Relaxed structures: F-43m GaAs(110) on Pn-3m SiC2N4(110)

3 cells of GaAs(110) on 1 of SiC2N4(110), with [1-1-2] along [001]; the film is strained by −4.0% and −4.0% in the plane and +2.6% along its normal. The learned potential PET-MAD placed the film on the substrate, for up to three pairs of terminations. DFT then relaxed up to 6 Å on each side of the interface, with the rest of the substrate held and the rest of the film rigid, and the same atoms of each slab alone.

The strained slab of F-43m GaAs(110) alone (36 As and 36 Ga atoms), relaxed in r2SCAN+rVV10:
72
Lattice="6.6394 0 0 0 9.3895 0 0 0 38.4" pbc="T T F"
As 5.505 1.764 7.638
As 1.081 4.895 7.639
As 3.29 8.027 7.636
Ga 0.961 2.63 8.349
Ga 3.176 5.762 8.349
Ga 5.386 8.889 8.349
Ga 4.642 2.376 9.87
Ga 0.216 5.507 9.87
Ga 2.429 8.636 9.869
As 2.364 1.64 10.016
As 4.577 4.77 10.016
As 0.151 7.9 10.016
As 5.657 1.658 11.996
As 1.231 4.789 11.996
As 3.444 7.919 11.996
Ga 1.288 2.401 12.056
Ga 3.501 5.531 12.056
Ga 5.714 8.66 12.056
As 2.363 1.641 14.078
Ga 4.622 2.391 14.078
As 4.576 4.771 14.078
Ga 0.195 5.521 14.078
As 0.149 7.901 14.078
Ga 2.408 8.65 14.078
As 5.682 1.641 16.127
Ga 1.302 2.391 16.127
As 1.256 4.771 16.127
Ga 3.515 5.521 16.127
As 3.469 7.901 16.127
Ga 5.728 8.65 16.127
As 2.363 1.641 18.177
Ga 4.622 2.391 18.177
As 4.576 4.771 18.177
Ga 0.195 5.521 18.177
As 0.149 7.901 18.177
Ga 2.408 8.65 18.177
As 5.682 1.641 20.226
Ga 1.302 2.391 20.226
As 1.256 4.771 20.226
Ga 3.515 5.521 20.226
As 3.469 7.901 20.226
Ga 5.728 8.65 20.226
As 2.363 1.641 22.276
Ga 4.622 2.391 22.276
As 4.576 4.771 22.276
Ga 0.195 5.521 22.276
As 0.149 7.901 22.276
Ga 2.408 8.65 22.276
As 5.682 1.641 24.325
Ga 1.302 2.391 24.325
As 1.256 4.771 24.325
Ga 3.515 5.521 24.325
As 3.469 7.901 24.325
Ga 5.728 8.65 24.325
Ga 4.615 2.395 26.348
Ga 0.189 5.525 26.348
Ga 2.402 8.655 26.348
As 2.347 1.652 26.395
As 4.56 4.782 26.395
As 0.134 7.912 26.395
As 5.692 1.637 28.382
As 1.266 4.767 28.382
As 3.479 7.897 28.382
Ga 1.328 2.375 28.527
Ga 3.542 5.505 28.527
Ga 5.755 8.635 28.527
Ga 4.283 2.624 30.046
Ga 6.496 5.754 30.046
Ga 2.07 8.884 30.046
As 2.187 1.76 30.755
As 4.4 4.89 30.755
As 6.613 8.02 30.755
